Relaxed structures from a DFT study of H at the Σ3 (112)[1-10] symmetric tilt grain boundary in fcc Rh

They can include metastable forms and reference structures, such as a clean host or a free molecule. Learned potentials proposed many of the starting structures, and made any amorphous part.

A periodic cell (HRh128), relaxed in r2SCAN with the first 24 atoms held:
129
Lattice="5.3749 6.5829 0 -5.3749 6.5829 0 0 0 25.2378" pbc="T T T"
Rh 0.672 1.58 0.533
Rh -2.016 8.163 0.533
Rh 0.672 8.163 0.533
Rh 3.359 8.163 0.533
Rh -3.359 6.036 1.347
Rh -0.672 6.036 1.347
Rh 2.016 6.036 1.347
Rh 4.703 6.036 1.347
Rh -2.016 3.812 1.971
Rh 0.672 3.812 1.971
Rh -2.016 10.395 1.971
Rh 0.672 10.395 1.971
Rh -4.703 7.104 23.267
Rh -2.016 7.104 23.267
Rh 0.672 7.104 23.267
Rh 3.359 7.104 23.267
Rh -0.672 2.744 23.891
Rh 2.016 2.744 23.891
Rh -0.672 9.327 23.891
Rh 2.016 9.327 23.891
Rh -2.016 4.871 24.705
Rh 0.672 4.871 24.705
Rh 3.359 4.871 24.705
Rh 0.672 11.454 24.705
Rh -0.672 1.647 2.814
Rh -3.359 8.229 2.814
Rh -0.672 8.23 2.813
Rh 2.016 8.229 2.814
Rh -4.703 6.025 3.642
Rh -2.015 6.024 3.641
Rh 0.672 6.024 3.641
Rh 3.359 6.025 3.642
Rh -0.673 3.837 4.332
Rh 2.014 3.837 4.332
Rh -0.673 10.419 4.331
Rh 2.014 10.419 4.332
Rh 0.672 1.651 5.145
Rh -2.015 8.234 5.146
Rh 0.671 8.233 5.146
Rh 3.359 8.233 5.145
Rh -3.358 6.044 5.946
Rh -0.673 6.043 5.95
Rh 2.013 6.044 5.948
Rh 4.702 6.045 5.949
Rh -2.016 3.841 6.659
Rh 0.672 3.841 6.659
Rh -2.015 10.424 6.659
Rh 0.672 10.424 6.659
Rh -0.673 1.653 7.466
Rh -3.36 8.234 7.466
Rh -0.673 8.235 7.466
Rh 2.014 8.234 7.467
Rh -2.016 6.049 8.278
Rh 0.671 6.05 8.277
Rh -4.701 6.052 8.27
Rh 3.357 6.052 8.271
Rh -0.674 3.862 8.966
Rh 2.014 3.861 8.965
Rh -0.674 10.445 8.967
Rh 2.013 10.445 8.966
Rh 0.674 1.66 9.796
Rh -2.017 8.235 9.8
Rh 0.668 8.235 9.799
Rh 3.353 8.245 9.797
Rh 4.702 6.048 10.609
Rh -3.362 6.072 10.646
Rh -0.673 6.071 10.647
Rh 2.01 6.072 10.643
Rh -2.021 3.854 11.258
Rh 0.673 3.853 11.256
Rh -2.026 10.418 11.262
Rh 0.678 10.419 11.26
Rh -0.67 1.766 12.098
Rh -3.359 8.304 12.088
Rh -0.674 8.302 12.089
Rh 2.004 8.309 12.087
H 4.402 6.559 12.334
Rh -3.36 4.985 13.156
Rh -0.674 4.984 13.155
Rh 2.006 4.979 13.157
Rh -0.669 11.523 13.168
Rh -4.69 7.124 13.982
Rh -2.016 7.117 13.96
Rh 0.667 7.116 13.961
Rh 3.346 7.126 13.982
Rh -0.673 2.76 14.609
Rh 2.015 2.756 14.597
Rh -0.675 9.328 14.614
Rh 2.012 9.339 14.597
Rh -2.018 4.926 15.44
Rh 0.67 4.926 15.44
Rh 3.355 4.921 15.448
Rh 0.672 11.505 15.447
Rh -3.361 7.13 16.265
Rh -0.674 7.128 16.267
Rh 2.014 7.13 16.264
Rh 4.702 7.131 16.271
Rh -2.018 2.738 16.962
Rh 0.67 2.738 16.962
Rh -2.018 9.318 16.964
Rh 0.671 9.319 16.964
Rh -3.359 4.926 17.775
Rh -0.674 4.926 17.774
Rh 2.012 4.927 17.775
Rh -0.673 11.509 17.774
Rh -4.703 7.119 18.577
Rh -2.017 7.118 18.574
Rh 0.67 7.118 18.576
Rh 3.357 7.119 18.576
Rh -0.674 2.739 19.289
Rh 2.014 2.739 19.29
Rh -0.674 9.321 19.29
Rh 2.014 9.322 19.29
Rh -2.016 4.931 20.093
Rh 0.671 4.931 20.093
Rh 3.358 4.931 20.092
Rh 0.671 11.514 20.093
Rh -3.36 7.12 20.904
Rh -0.673 7.119 20.906
Rh 2.015 7.12 20.904
Rh 4.703 7.119 20.904
Rh -2.016 2.725 21.597
Rh 0.671 2.725 21.597
Rh -2.016 9.308 21.597
Rh 0.671 9.308 21.597
Rh -3.359 4.934 22.425
Rh -0.672 4.934 22.425
Rh 2.015 4.934 22.424
Rh -0.672 11.517 22.424

A slab (HRh128), relaxed in r2SCAN with the first 24 atoms held:
129
Lattice="5.3749 6.5829 0 -5.3749 6.5829 0 0 0 36.99" pbc="T T F"
Rh -4.706 7.118 16.522
Rh -2.018 7.118 16.522
Rh 0.669 7.118 16.522
Rh 3.356 7.118 16.522
Rh -0.675 2.756 17.149
Rh 2.013 2.756 17.149
Rh -0.675 9.339 17.149
Rh 2.013 9.339 17.149
Rh -2.019 4.884 17.958
Rh 0.669 4.884 17.958
Rh 3.357 4.884 17.958
Rh 0.669 11.467 17.958
Rh 0.669 1.593 19.028
Rh -2.018 8.175 19.028
Rh 0.669 8.175 19.028
Rh 3.356 8.175 19.028
Rh -3.362 6.047 19.837
Rh -0.675 6.047 19.837
Rh 2.013 6.048 19.837
Rh 4.7 6.047 19.837
Rh -2.019 3.826 20.464
Rh 0.669 3.826 20.464
Rh -2.018 10.409 20.464
Rh 0.669 10.409 20.464
Rh -3.363 5.002 6.495
Rh -0.676 5.002 6.495
Rh 2.012 5.002 6.495
Rh -0.675 11.585 6.495
Rh -4.708 7.144 7.214
Rh -2.021 7.144 7.214
Rh 0.667 7.144 7.214
Rh 3.354 7.144 7.214
Rh -0.676 2.735 7.859
Rh 2.012 2.735 7.859
Rh -0.676 9.318 7.859
Rh 2.012 9.318 7.859
Rh -2.019 4.939 8.712
Rh 0.668 4.939 8.712
Rh 3.355 4.939 8.712
Rh 0.668 11.522 8.712
Rh -3.364 7.162 9.508
Rh -0.676 7.162 9.508
Rh 2.011 7.162 9.508
Rh 4.699 7.162 9.508
Rh -2.019 2.76 10.219
Rh 0.669 2.76 10.219
Rh -2.019 9.343 10.219
Rh 0.669 9.343 10.219
Rh -3.362 4.942 11.011
Rh -0.675 4.942 11.011
Rh 2.013 4.941 11.011
Rh -0.675 11.524 11.011
Rh -4.706 7.134 11.807
Rh -2.019 7.134 11.807
Rh 0.669 7.134 11.807
Rh 3.356 7.134 11.807
Rh -0.675 2.757 12.542
Rh 2.013 2.757 12.542
Rh -0.675 9.34 12.542
Rh 2.013 9.34 12.542
Rh -2.019 4.953 13.348
Rh 0.669 4.953 13.348
Rh 3.356 4.953 13.347
Rh 0.669 11.536 13.348
Rh -3.362 7.14 14.148
Rh -0.675 7.14 14.148
Rh 2.013 7.14 14.148
Rh 4.7 7.14 14.148
Rh -2.018 2.742 14.848
Rh 0.669 2.742 14.848
Rh -2.018 9.325 14.848
Rh 0.669 9.325 14.848
Rh -3.362 4.951 15.678
Rh -0.675 4.951 15.678
Rh 2.013 4.951 15.678
Rh -0.675 11.534 15.678
Rh -0.675 1.658 21.307
Rh -3.362 8.242 21.307
Rh -0.674 8.242 21.308
Rh 2.012 8.242 21.308
Rh -4.706 6.032 22.137
Rh -2.017 6.032 22.137
Rh 0.669 6.031 22.137
Rh 3.354 6.032 22.137
Rh -0.675 3.847 22.838
Rh 2.012 3.847 22.838
Rh -0.676 10.429 22.839
Rh 2.014 10.43 22.839
Rh 0.669 1.661 23.64
Rh -2.019 8.243 23.639
Rh 0.669 8.243 23.638
Rh 3.356 8.243 23.639
Rh -3.364 6.048 24.438
Rh -0.675 6.047 24.444
Rh 2.013 6.047 24.444
Rh 4.702 6.048 24.438
Rh -2.017 3.842 25.181
Rh 0.668 3.841 25.182
Rh -2.02 10.425 25.181
Rh 0.668 10.425 25.179
Rh -0.676 1.647 25.976
Rh -3.362 8.23 25.976
Rh -0.674 8.23 25.975
Rh 2.012 8.23 25.975
Rh -4.706 6.044 26.758
Rh -2.017 6.049 26.765
Rh 3.354 6.049 26.765
Rh 0.669 6.052 26.77
Rh -0.672 3.869 27.486
Rh 2.007 3.869 27.485
Rh -0.68 10.451 27.476
Rh 2.014 10.451 27.476
Rh 0.668 1.641 28.268
Rh -2.018 8.228 28.273
Rh 0.668 8.24 28.272
Rh 3.354 8.229 28.273
Rh -3.367 6.025 29.121
Rh -0.703 6.037 29.146
Rh 2.038 6.037 29.145
Rh 4.702 6.025 29.122
Rh -2.035 3.843 29.776
Rh 0.667 3.814 29.811
Rh -2.007 10.426 29.776
Rh 0.667 10.447 29.77
H 0.666 5.596 30.286
Rh -0.685 1.693 30.491
Rh -3.353 8.276 30.49
Rh -0.671 8.312 30.498
Rh 2.008 8.312 30.498

A slab (HRh128), relaxed in r2SCAN with the first 24 atoms held:
129
Lattice="5.3749 6.5829 0 -5.3749 6.5829 0 0 0 36.99" pbc="T T F"
Rh -4.706 7.118 16.522
Rh -2.018 7.118 16.522
Rh 0.669 7.118 16.522
Rh 3.356 7.118 16.522
Rh -0.675 2.756 17.149
Rh 2.013 2.756 17.149
Rh -0.675 9.339 17.149
Rh 2.013 9.339 17.149
Rh -2.019 4.884 17.958
Rh 0.669 4.884 17.958
Rh 3.357 4.884 17.958
Rh 0.669 11.467 17.958
Rh 0.669 1.593 19.028
Rh -2.018 8.175 19.028
Rh 0.669 8.175 19.028
Rh 3.356 8.175 19.028
Rh -3.362 6.047 19.837
Rh -0.675 6.047 19.837
Rh 2.013 6.048 19.837
Rh 4.7 6.047 19.837
Rh -2.019 3.826 20.464
Rh 0.669 3.826 20.464
Rh -2.018 10.409 20.464
Rh 0.669 10.409 20.464
H -3.367 6.732 6.015
Rh -3.363 4.947 6.484
Rh -0.653 4.992 6.492
Rh 2.012 5.001 6.497
Rh -0.699 11.574 6.493
Rh 0.67 7.146 7.215
Rh 3.351 7.145 7.215
Rh -4.732 7.158 7.185
Rh -1.996 7.158 7.185
Rh -0.678 2.738 7.861
Rh 2.012 2.743 7.864
Rh -0.673 9.321 7.861
Rh 2.011 9.311 7.854
Rh -2.021 4.941 8.706
Rh 0.667 4.939 8.717
Rh 3.356 4.939 8.717
Rh 0.669 11.524 8.705
Rh -3.364 7.161 9.495
Rh -0.681 7.159 9.502
Rh 2.011 7.151 9.515
Rh 4.703 7.159 9.502
Rh -2.019 2.757 10.215
Rh 0.668 2.757 10.218
Rh -2.019 9.34 10.219
Rh 0.669 9.34 10.215
Rh -3.362 4.94 11.008
Rh -0.675 4.941 11.011
Rh 2.013 4.939 11.014
Rh -0.674 11.524 11.011
Rh -4.706 7.134 11.803
Rh -2.019 7.134 11.803
Rh 0.67 7.134 11.812
Rh 3.355 7.134 11.812
Rh -0.676 2.756 12.541
Rh 2.013 2.756 12.541
Rh -0.673 9.339 12.541
Rh 2.013 9.339 12.54
Rh -2.02 4.952 13.345
Rh 0.668 4.95 13.348
Rh 3.357 4.951 13.348
Rh 0.669 11.534 13.345
Rh -3.362 7.138 14.147
Rh -0.677 7.139 14.147
Rh 2.013 7.139 14.148
Rh 4.702 7.139 14.147
Rh -2.018 2.741 14.849
Rh 0.67 2.741 14.848
Rh -2.019 9.324 14.848
Rh 0.669 9.324 14.849
Rh -3.362 4.95 15.678
Rh -0.676 4.95 15.677
Rh 2.013 4.951 15.679
Rh -0.674 11.533 15.677
Rh -0.675 1.658 21.308
Rh -3.362 8.241 21.308
Rh -0.675 8.241 21.308
Rh 2.013 8.241 21.309
Rh -4.706 6.032 22.138
Rh -2.019 6.032 22.138
Rh 0.669 6.032 22.138
Rh 3.356 6.032 22.138
Rh -0.675 3.847 22.839
Rh 2.012 3.847 22.839
Rh -0.675 10.43 22.839
Rh 2.012 10.43 22.839
Rh 0.669 1.66 23.639
Rh -2.019 8.243 23.639
Rh 0.669 8.243 23.64
Rh 3.356 8.243 23.64
Rh -3.362 6.046 24.445
Rh -0.675 6.046 24.445
Rh 2.013 6.046 24.445
Rh 4.7 6.046 24.445
Rh -2.019 3.84 25.18
Rh 0.669 3.84 25.18
Rh -2.019 10.423 25.18
Rh 0.669 10.423 25.18
Rh -0.675 1.648 25.977
Rh -3.362 8.231 25.977
Rh -0.675 8.231 25.977
Rh 2.013 8.231 25.977
Rh -4.706 6.05 26.768
Rh -2.019 6.05 26.768
Rh 0.668 6.049 26.768
Rh 3.356 6.05 26.768
Rh -0.677 3.868 27.48
Rh 2.011 3.868 27.48
Rh -0.676 10.451 27.48
Rh 2.011 10.451 27.48
Rh 0.668 1.645 28.275
Rh -2.02 8.228 28.275
Rh 0.668 8.228 28.275
Rh 3.355 8.228 28.276
Rh -3.363 6.023 29.129
Rh -0.676 6.023 29.129
Rh 2.011 6.024 29.129
Rh 4.699 6.023 29.129
Rh -2.021 3.849 29.774
Rh 0.667 3.849 29.774
Rh -2.021 10.432 29.774
Rh 0.666 10.432 29.774
Rh -0.676 1.707 30.493
Rh -3.363 8.29 30.493
Rh -0.676 8.29 30.493
Rh 2.012 8.29 30.493

A slab (HRh128), relaxed in r2SCAN with the first 24 atoms held:
129
Lattice="5.3749 6.5829 0 -5.3749 6.5829 0 0 0 36.99" pbc="T T F"
Rh -4.706 7.118 16.522
Rh -2.018 7.118 16.522
Rh 0.669 7.118 16.522
Rh 3.356 7.118 16.522
Rh -0.675 2.756 17.149
Rh 2.013 2.756 17.149
Rh -0.675 9.339 17.149
Rh 2.013 9.339 17.149
Rh -2.019 4.884 17.958
Rh 0.669 4.884 17.958
Rh 3.357 4.884 17.958
Rh 0.669 11.467 17.958
Rh 0.669 1.593 19.028
Rh -2.018 8.175 19.028
Rh 0.669 8.175 19.028
Rh 3.356 8.175 19.028
Rh -3.362 6.047 19.837
Rh -0.675 6.047 19.837
Rh 2.013 6.048 19.837
Rh 4.7 6.047 19.837
Rh -2.019 3.826 20.464
Rh 0.669 3.826 20.464
Rh -2.018 10.409 20.464
Rh 0.669 10.409 20.464
Rh -3.363 4.999 6.493
Rh -0.675 4.999 6.493
Rh 2.012 4.999 6.493
Rh -0.675 11.582 6.493
Rh -4.708 7.141 7.211
Rh -2.021 7.141 7.211
Rh 0.667 7.141 7.211
Rh 3.354 7.141 7.211
Rh -0.676 2.732 7.856
Rh 2.012 2.732 7.856
Rh -0.676 9.315 7.856
Rh 2.012 9.315 7.856
Rh -2.019 4.937 8.71
Rh 0.668 4.936 8.71
Rh 3.356 4.937 8.71
Rh 0.668 11.519 8.71
Rh -3.364 7.16 9.506
Rh -0.676 7.16 9.506
Rh 2.011 7.16 9.506
Rh 4.699 7.16 9.506
Rh -2.019 2.758 10.217
Rh 0.669 2.758 10.217
Rh -2.019 9.341 10.217
Rh 0.669 9.341 10.217
Rh -3.362 4.939 11.009
Rh -0.674 4.939 11.009
Rh 2.013 4.939 11.009
Rh -0.675 11.522 11.009
Rh -4.706 7.132 11.805
Rh -2.018 7.132 11.805
Rh 0.669 7.132 11.805
Rh 3.356 7.132 11.805
Rh -0.674 2.755 12.541
Rh 2.013 2.755 12.541
Rh -0.674 9.338 12.541
Rh 2.013 9.338 12.541
Rh -2.019 4.951 13.346
Rh 0.669 4.951 13.346
Rh 3.356 4.951 13.346
Rh 0.669 11.534 13.346
Rh -3.362 7.139 14.147
Rh -0.675 7.139 14.147
Rh 2.013 7.139 14.147
Rh 4.7 7.139 14.147
Rh -2.018 2.741 14.847
Rh 0.669 2.741 14.848
Rh -2.018 9.324 14.848
Rh 0.669 9.324 14.848
Rh -3.362 4.95 15.677
Rh -0.675 4.95 15.678
Rh 2.013 4.95 15.677
Rh -0.675 11.533 15.678
Rh -0.675 1.659 21.308
Rh -3.362 8.241 21.309
Rh -0.675 8.242 21.309
Rh 2.013 8.241 21.308
Rh -4.705 6.032 22.138
Rh -2.02 6.032 22.139
Rh 0.668 6.032 22.139
Rh 3.357 6.032 22.139
Rh -0.676 3.846 22.84
Rh 2.012 3.847 22.84
Rh -0.674 10.429 22.84
Rh 2.012 10.431 22.842
Rh 0.668 1.659 23.64
Rh -2.019 8.242 23.64
Rh 0.669 8.243 23.64
Rh 3.356 8.243 23.64
Rh -3.362 6.046 24.449
Rh -0.671 6.045 24.44
Rh 2.012 6.045 24.447
Rh 4.696 6.045 24.44
Rh -2.02 3.841 25.185
Rh 0.668 3.838 25.181
Rh -2.019 10.421 25.181
Rh 0.668 10.423 25.186
Rh -0.674 1.645 25.978
Rh -3.363 8.23 25.98
Rh -0.676 8.228 25.977
Rh 2.012 8.228 25.974
Rh -4.705 6.05 26.77
Rh -2.021 6.05 26.77
Rh 0.666 6.051 26.768
Rh 3.357 6.051 26.768
Rh -0.677 3.869 27.479
Rh 2.01 3.869 27.484
Rh -0.677 10.452 27.48
Rh 2.011 10.459 27.49
Rh 0.667 1.645 28.279
Rh -2.02 8.228 28.278
Rh 0.669 8.231 28.272
Rh 3.354 8.23 28.273
Rh -0.674 6.027 29.119
Rh 2.011 6.021 29.126
Rh 4.695 6.027 29.119
Rh -3.364 6.004 29.179
Rh -2.007 3.833 29.779
Rh 0.663 3.855 29.777
Rh -2.018 10.438 29.778
Rh 0.652 10.417 29.778
Rh -0.683 1.704 30.497
Rh -3.363 8.304 30.498
Rh -0.67 8.288 30.496
Rh 2.011 8.282 30.492
H -3.368 6.567 30.814

A slab (HRh128), relaxed in r2SCAN with the first 24 atoms held:
129
Lattice="5.3749 6.5829 0 -5.3749 6.5829 0 0 0 36.99" pbc="T T F"
Rh -4.706 7.118 16.522
Rh -2.018 7.118 16.522
Rh 0.669 7.118 16.522
Rh 3.356 7.118 16.522
Rh -0.675 2.756 17.149
Rh 2.013 2.756 17.149
Rh -0.675 9.339 17.149
Rh 2.013 9.339 17.149
Rh -2.019 4.884 17.958
Rh 0.669 4.884 17.958
Rh 3.357 4.884 17.958
Rh 0.669 11.467 17.958
Rh 0.669 1.593 19.028
Rh -2.018 8.175 19.028
Rh 0.669 8.175 19.028
Rh 3.356 8.175 19.028
Rh -3.362 6.047 19.837
Rh -0.675 6.047 19.837
Rh 2.013 6.048 19.837
Rh 4.7 6.047 19.837
Rh -2.019 3.826 20.464
Rh 0.669 3.826 20.464
Rh -2.018 10.409 20.464
Rh 0.669 10.409 20.464
Rh -3.363 5.001 6.493
Rh -0.675 5.001 6.492
Rh 2.012 5.001 6.492
Rh -0.676 11.584 6.492
Rh -4.708 7.143 7.211
Rh -2.021 7.143 7.211
Rh 0.667 7.143 7.211
Rh 3.354 7.143 7.211
Rh -0.676 2.734 7.856
Rh 2.012 2.734 7.856
Rh -0.676 9.317 7.856
Rh 2.012 9.317 7.856
Rh -2.019 4.939 8.71
Rh 0.668 4.939 8.71
Rh 3.356 4.939 8.71
Rh 0.668 11.522 8.71
Rh -3.364 7.161 9.506
Rh -0.676 7.162 9.506
Rh 2.011 7.162 9.506
Rh 4.699 7.162 9.506
Rh -2.019 2.76 10.217
Rh 0.669 2.76 10.217
Rh -2.019 9.343 10.217
Rh 0.669 9.343 10.217
Rh -3.362 4.941 11.009
Rh -0.675 4.941 11.009
Rh 2.013 4.941 11.009
Rh -0.675 11.524 11.009
Rh -4.706 7.133 11.806
Rh -2.019 7.133 11.806
Rh 0.669 7.134 11.806
Rh 3.356 7.133 11.806
Rh -0.675 2.756 12.541
Rh 2.013 2.756 12.541
Rh -0.675 9.339 12.541
Rh 2.013 9.339 12.541
Rh -2.019 4.952 13.346
Rh 0.669 4.952 13.347
Rh 3.356 4.952 13.346
Rh 0.669 11.535 13.346
Rh -3.362 7.139 14.147
Rh -0.675 7.139 14.147
Rh 2.013 7.139 14.147
Rh 4.7 7.139 14.147
Rh -2.019 2.741 14.848
Rh 0.669 2.741 14.848
Rh -2.019 9.324 14.848
Rh 0.669 9.324 14.848
Rh -3.362 4.951 15.678
Rh -0.675 4.95 15.678
Rh 2.013 4.95 15.678
Rh -0.675 11.534 15.678
Rh -0.675 1.658 21.308
Rh -3.362 8.241 21.308
Rh -0.674 8.242 21.309
Rh 2.012 8.242 21.309
Rh -4.706 6.033 22.139
Rh -2.019 6.032 22.138
Rh 0.669 6.033 22.137
Rh 3.357 6.032 22.138
Rh -0.674 3.846 22.838
Rh 2.011 3.847 22.837
Rh -0.676 10.43 22.839
Rh 2.014 10.431 22.839
Rh 0.668 1.66 23.642
Rh -2.021 8.242 23.639
Rh 0.668 8.243 23.641
Rh 3.357 8.242 23.639
Rh -3.363 6.048 24.447
Rh -0.675 6.044 24.444
Rh 2.013 6.044 24.443
Rh 4.701 6.048 24.447
Rh -2.019 3.841 25.178
Rh 0.668 3.84 25.181
Rh -2.019 10.424 25.178
Rh 0.669 10.427 25.182
Rh -0.675 1.65 25.982
Rh -3.363 8.233 25.982
Rh -0.672 8.232 25.967
Rh 2.009 8.232 25.967
Rh -2.018 6.049 26.766
Rh 0.668 6.048 26.767
Rh 3.354 6.05 26.766
Rh -4.707 6.05 26.774
Rh -0.672 3.868 27.487
Rh 2.007 3.868 27.487
Rh -0.679 10.448 27.479
Rh 2.013 10.448 27.479
Rh 0.668 1.644 28.293
Rh -2.019 8.228 28.268
Rh 0.668 8.226 28.271
Rh 3.354 8.228 28.268
Rh -3.361 6.026 29.123
Rh -0.678 6.022 29.125
Rh 2.013 6.022 29.125
Rh 4.695 6.026 29.123
Rh -2.033 3.854 29.768
Rh 0.667 3.871 29.81
Rh -2.009 10.437 29.768
Rh 0.667 10.432 29.774
Rh -0.711 1.699 30.524
Rh -3.327 8.282 30.524
Rh -0.676 8.289 30.488
Rh 2.011 8.289 30.488
H 0.667 2.583 31.28

A slab (HRh128), relaxed in r2SCAN with the first 24 atoms held:
129
Lattice="5.3749 6.5829 0 -5.3749 6.5829 0 0 0 36.99" pbc="T T F"
Rh -4.706 7.118 16.522
Rh -2.018 7.118 16.522
Rh 0.669 7.118 16.522
Rh 3.356 7.118 16.522
Rh -0.675 2.756 17.149
Rh 2.013 2.756 17.149
Rh -0.675 9.339 17.149
Rh 2.013 9.339 17.149
Rh -2.019 4.884 17.958
Rh 0.669 4.884 17.958
Rh 3.357 4.884 17.958
Rh 0.669 11.467 17.958
Rh 0.669 1.593 19.028
Rh -2.018 8.175 19.028
Rh 0.669 8.175 19.028
Rh 3.356 8.175 19.028
Rh -3.362 6.047 19.837
Rh -0.675 6.047 19.837
Rh 2.013 6.048 19.837
Rh 4.7 6.047 19.837
Rh -2.019 3.826 20.464
Rh 0.669 3.826 20.464
Rh -2.018 10.409 20.464
Rh 0.669 10.409 20.464
Rh -3.363 5.001 6.494
Rh -0.675 5 6.494
Rh 2.012 5 6.494
Rh -0.675 11.583 6.494
Rh -4.708 7.142 7.212
Rh -2.021 7.142 7.212
Rh 0.667 7.142 7.212
Rh 3.354 7.142 7.212
Rh -0.676 2.733 7.857
Rh 2.012 2.733 7.857
Rh -0.676 9.316 7.857
Rh 2.012 9.316 7.857
Rh -2.019 4.938 8.711
Rh 0.668 4.938 8.711
Rh 3.356 4.938 8.71
Rh 0.668 11.52 8.711
Rh -3.364 7.161 9.506
Rh -0.676 7.161 9.506
Rh 2.011 7.161 9.506
Rh 4.699 7.161 9.506
Rh -2.019 2.759 10.218
Rh 0.669 2.759 10.217
Rh -2.019 9.342 10.217
Rh 0.669 9.342 10.217
Rh -3.362 4.94 11.009
Rh -0.675 4.94 11.009
Rh 2.013 4.94 11.009
Rh -0.675 11.523 11.009
Rh -4.706 7.133 11.806
Rh -2.019 7.133 11.806
Rh 0.669 7.133 11.806
Rh 3.356 7.133 11.806
Rh -0.674 2.756 12.541
Rh 2.013 2.756 12.541
Rh -0.675 9.339 12.541
Rh 2.013 9.338 12.541
Rh -2.019 4.952 13.346
Rh 0.669 4.952 13.347
Rh 3.356 4.952 13.347
Rh 0.669 11.535 13.346
Rh -3.362 7.139 14.147
Rh -0.675 7.139 14.148
Rh 2.012 7.139 14.147
Rh 4.7 7.139 14.148
Rh -2.018 2.741 14.848
Rh 0.669 2.741 14.848
Rh -2.018 9.324 14.848
Rh 0.669 9.324 14.848
Rh -3.362 4.95 15.677
Rh -0.675 4.95 15.678
Rh 2.013 4.95 15.678
Rh -0.675 11.533 15.678
Rh -0.674 1.659 21.308
Rh -3.362 8.24 21.309
Rh -0.675 8.242 21.308
Rh 2.013 8.242 21.309
Rh -4.707 6.03 22.137
Rh -2.018 6.03 22.137
Rh 0.67 6.03 22.136
Rh 3.355 6.03 22.136
Rh -0.673 3.845 22.84
Rh 2.012 3.845 22.841
Rh -0.677 10.428 22.84
Rh 2.012 10.429 22.843
Rh 0.669 1.659 23.641
Rh -2.02 8.242 23.641
Rh 0.668 8.24 23.639
Rh 3.356 8.24 23.639
Rh -3.362 6.046 24.445
Rh -0.676 6.045 24.44
Rh 2.012 6.044 24.444
Rh 4.701 6.045 24.44
Rh -2.02 3.839 25.178
Rh 0.669 3.841 25.186
Rh -2.02 10.423 25.186
Rh 0.669 10.421 25.178
Rh -0.676 1.645 25.976
Rh -3.363 8.228 25.979
Rh -0.674 8.228 25.976
Rh 2.012 8.225 25.975
Rh -4.707 6.044 26.764
Rh -2.018 6.043 26.764
Rh 0.669 6.045 26.767
Rh 3.355 6.045 26.766
Rh -0.674 3.865 27.481
Rh 2.011 3.865 27.493
Rh -0.679 10.447 27.481
Rh 2.011 10.445 27.478
Rh 0.667 1.643 28.274
Rh -2.02 8.225 28.274
Rh 0.669 8.225 28.273
Rh 3.353 8.224 28.273
Rh -3.363 6.021 29.127
Rh -0.69 6.024 29.116
Rh 4.712 6.024 29.116
Rh 2.012 6.052 29.15
Rh 0.639 3.831 29.817
Rh -2.021 3.854 29.772
Rh -1.994 10.414 29.817
Rh 0.666 10.437 29.772
Rh -0.685 1.697 30.492
H 2.009 4.867 30.504
Rh -3.364 8.251 30.495
Rh -0.667 8.28 30.493
Rh 2.011 8.311 30.5
